Relaxed crystal structures

(C5H6S4Br)2(Br2)(Br3)2 (P-1), relaxed in r2SCAN+D4:
{"group": "P-1", "cell": {"a": 6.51, "b": 7.112, "c": 17.293, "alpha": 82.87, "beta": 80.74, "gamma": 68.85}, "sites": [["C", "2i", 0.1032, 0.2472, 0.461], ["C", "2i", 0.2671, 0.9048, 0.7266], ["C", "2i", 0.2708, 0.3721, 0.0793], ["C", "2i", 0.3212, 0.2732, 0.3132], ["C", "2i", 0.3528, 0.2919, 0.2318], ["H", "2i", 0.0596, 0.7031, 0.5041], ["H", "2i", 0.1595, 0.0847, 0.4556], ["H", "2i", 0.1399, 0.4433, 0.042], ["H", "2i", 0.2192, 0.2868, 0.4891], ["H", "2i", 0.3965, 0.4429, 0.0643], ["H", "2i", 0.3396, 0.2104, 0.072], ["S", "2i", 0.0631, 0.3818, 0.3659], ["S", "2i", 0.1362, 0.4217, 0.1777], ["S", "2i", 0.3774, 0.8149, 0.8109], ["S", "2i", 0.4421, 0.8523, 0.6434], ["Br", "2i", 0.0282, 0.9353, 0.2746], ["Br", "2i", 0.1514, 0.9204, 0.0377], ["Br", "2i", 0.4225, 0.2722, 0.8826], ["Br", "2i", 0.4593, 0.3153, 0.7309], ["Br", "2i", 0.492, 0.6431, 0.4179]]}

C3H3S2Br (P21/m), relaxed in r2SCAN+D4:
{"group": "P2_1/m", "cell": {"a": 6.349, "b": 6.624, "c": 9.339, "beta": 132.79}, "sites": [["S", "2e", 0.4259, 0.25, 0.2351], ["S", "2e", 0.9889, 0.25, 0.038], ["C", "2e", 0.4638, 0.25, 0.4323], ["C", "2e", 0.9644, 0.25, 0.206], ["C", "2e", 0.2177, 0.25, 0.4003], ["H", "2e", 0.6852, 0.25, 0.5724], ["H", "2e", 0.7474, 0.25, 0.1467], ["H", "2e", 0.2205, 0.25, 0.518], ["Br", "2e", 1.2244, 0.25, 0.7983]]}

C3S2BrCl3 (P21/m), relaxed in r2SCAN+D4:
{"group": "P2_1/m", "cell": {"a": 7.967, "b": 7.033, "c": 10.398, "beta": 130.77}, "sites": [["S", "2e", 0.1715, 0.25, 0.1715], ["S", "2e", 0.8364, 0.25, 0.0044], ["C", "2e", 0.1969, 0.25, 0.3475], ["C", "2e", 0.8123, 0.25, 0.1556], ["C", "2e", 0.0049, 0.25, 0.3252], ["Cl", "2e", 0.4587, 0.25, 0.5352], ["Cl", "2e", 0.5509, 0.25, 0.0823], ["Cl", "2e", 0.0056, 0.25, 0.4891], ["Br", "2e", 1.0037, 0.25, 0.8119]]}

C2NS2Br3 (P21/m), relaxed in r2SCAN+D4:
{"group": "P2_1/m", "cell": {"a": 7.198, "b": 6.807, "c": 8.95, "beta": 106.09}, "sites": [["C", "2e", 0.128, 0.25, 0.353], ["C", "2e", 0.2502, 0.25, 0.2527], ["N", "2e", 0.9422, 0.25, 0.2891], ["S", "2e", 0.1341, 0.25, 0.061], ["S", "2e", 0.8694, 0.25, 0.1002], ["Br", "2e", 0.2283, 0.25, 0.5688], ["Br", "2e", 0.5153, 0.25, 0.3177], ["Br", "2e", 0.8134, 0.25, 0.7636]]}

GeS2Br6F6 (P-3), relaxed in r2SCAN+D4:
{"group": "P-3", "cell": {"a": 6.314, "c": 10.024}, "sites": [["Ge", "1a", 0, 0, 0], ["F", "6g", 0.2201, 0.2493, 0.1025], ["S", "2d", "1/3", "2/3", 0.2137], ["Br", "6g", 0.4017, 1.0053, 0.3132]]}

GeS2Br6F6 (P-3), relaxed in HSE06+D3:
{"group": "P-3", "cell": {"a": 6.274, "c": 9.955}, "sites": [["Ge", "1a", 0, 0, 0], ["F", "6g", 0.2206, 0.2507, 0.1031], ["S", "2d", "1/3", "2/3", 0.2162], ["Br", "6g", 0.397, 0.0009, 0.3172]]}

GeS2Br6F6 (P-1), relaxed in r2SCAN+D4:
{"group": "P-1", "cell": {"a": 6.168, "b": 6.862, "c": 10.072, "alpha": 90.51, "beta": 73.92, "gamma": 66.14}, "sites": [["Ge", "1a", 0, 0, 0], ["S", "2i", 0.3613, 0.232, 0.2424], ["Br", "2i", -0.1193, 0.4673, 0.8073], ["Br", "2i", 0.12, 0.1567, 0.4273], ["Br", "2i", 0.4428, 0.6635, 0.6408], ["F", "2i", 0.1062, 0.0965, 0.1236], ["F", "2i", 0.2893, 0.7598, -0.0491], ["F", "2i", 0.1414, 1.1275, 0.866]]}

(S3Br3)(AsF6) (P1), relaxed in r2SCAN+D4:
{"group": "P1", "cell": {"a": 6.136, "b": 6.161, "c": 7.25, "alpha": 90.53, "beta": 95.85, "gamma": 97.32}, "sites": [["S", "1a", 0, 0, 0], ["S", "1a", -0.0921, -0.1658, 0.7747], ["S", "1a", 0.1284, -0.0045, 0.5557], ["Br", "1a", 0.413, 0.1352, 0.7412], ["Br", "1a", 0.82, 0.2976, 0.9956], ["Br", "1a", -0.0475, 0.268, 0.4778], ["As", "1a", 0.4815, 0.6489, 0.2922], ["F", "1a", 0.5538, 0.6431, 0.0658], ["F", "1a", 0.2067, 0.6548, 0.2093], ["F", "1a", 0.4415, 0.3657, 0.2914], ["F", "1a", 0.4137, 0.6543, 0.5205], ["F", "1a", 0.761, 0.6456, 0.3784], ["F", "1a", 0.5267, 0.9319, 0.2954]]}

GeS2Br6F6 (R-3m), relaxed in r2SCAN+D4:
{"group": "R-3m", "cell": {"a": 10.143, "c": 12.411}, "sites": [["Ge", "3a", 0, 0, 0], ["S", "6c", 0, 0, 0.2774], ["Br", "18h", 0.1138, 0.8862, 0.6515], ["F", "18h", 0.0838, 0.9162, 0.0846]]}

GeS2Br6F6 (Pa-3), relaxed in r2SCAN+D4:
{"group": "Pa-3", "cell": {"a": 11.904}, "sites": [["Ge", "4a", 0, 0, 0], ["F", "24d", 0.1515, -0.0069, 1.0079], ["S", "8c", 0.1763, 0.1763, 0.1763], ["Br", "24d", 0.2592, 0.3165, 0.0915]]}

(SBrF2)(BF4) (P21/m), relaxed in r2SCAN+D4:
{"group": "P2_1/m", "cell": {"a": 8.995, "b": 6.789, "c": 5.197, "beta": 119.31}, "sites": [["S", "2e", 0.2153, 0.25, 0.336], ["Br", "2e", 0.4413, 0.25, 0.2955], ["F", "4f", 0.257, 0.0813, 0.5609], ["B", "2e", 0.8201, 0.25, 0.0947], ["F", "2e", 0.9507, 0.25, 0.3906], ["F", "2e", 0.6603, 0.25, 0.0774], ["F", "4f", 0.8382, 0.0815, 0.9561]]}

(SBrF2)(BF4) (P-1), relaxed in r2SCAN+D4:
{"group": "P-1", "cell": {"a": 5.649, "b": 5.919, "c": 9.252, "alpha": 85.78, "beta": 73.11, "gamma": 87.22}, "sites": [["B", "2i", 0.2154, 0.2908, 0.1657], ["S", "2i", 0.4305, 0.2353, 0.7987], ["Br", "2i", 0.3063, 0.7607, 0.4241], ["F", "2i", 0.0467, 0.2509, 0.3072], ["F", "2i", 0.1198, 0.2231, 0.0524], ["F", "2i", 0.2247, 0.0993, 0.7681], ["F", "2i", 0.2661, 0.5232, 0.1388], ["F", "2i", 0.3036, 0.4709, 0.7866], ["F", "2i", 0.4378, 0.1682, 0.1595]]}

(SBrF2)(BF4) (Pnma), relaxed in r2SCAN+D4:
{"group": "Pnma", "cell": {"a": 9.835, "b": 6.377, "c": 9.258}, "sites": [["S", "4c", 0.3465, 0.25, 0.1414], ["Br", "4c", 0.3708, 0.25, 0.3706], ["F", "8d", 0.2416, 0.0704, 0.1239], ["B", "4c", 0.4372, 0.25, 0.8022], ["F", "4c", 0.3038, 0.25, 0.8562], ["F", "4c", 0.4384, 0.25, 0.6522], ["F", "8d", 0.5035, 0.0701, 0.855]]}

(SBrF2)(BF4) (P1), relaxed in r2SCAN+D4:
{"group": "P1", "cell": {"a": 6.064, "b": 5.436, "c": 6.072, "alpha": 87.2, "beta": 110.95, "gamma": 125.34}, "sites": [["S", "1a", 0, 0, 0], ["Br", "1a", 0.4189, 0.1668, 0.2801], ["F", "1a", 0.8762, 0.0843, 0.1414], ["F", "1a", 0.8249, 0.6525, 0.0141], ["B", "1a", 0.1998, 0.6209, 0.7319], ["F", "1a", -0.0383, 0.349, 0.5639], ["F", "1a", 0.453, 0.7509, 0.6883], ["F", "1a", 0.1334, 0.8315, 0.7204], ["F", "1a", 0.2506, 0.5543, 0.9657]]}
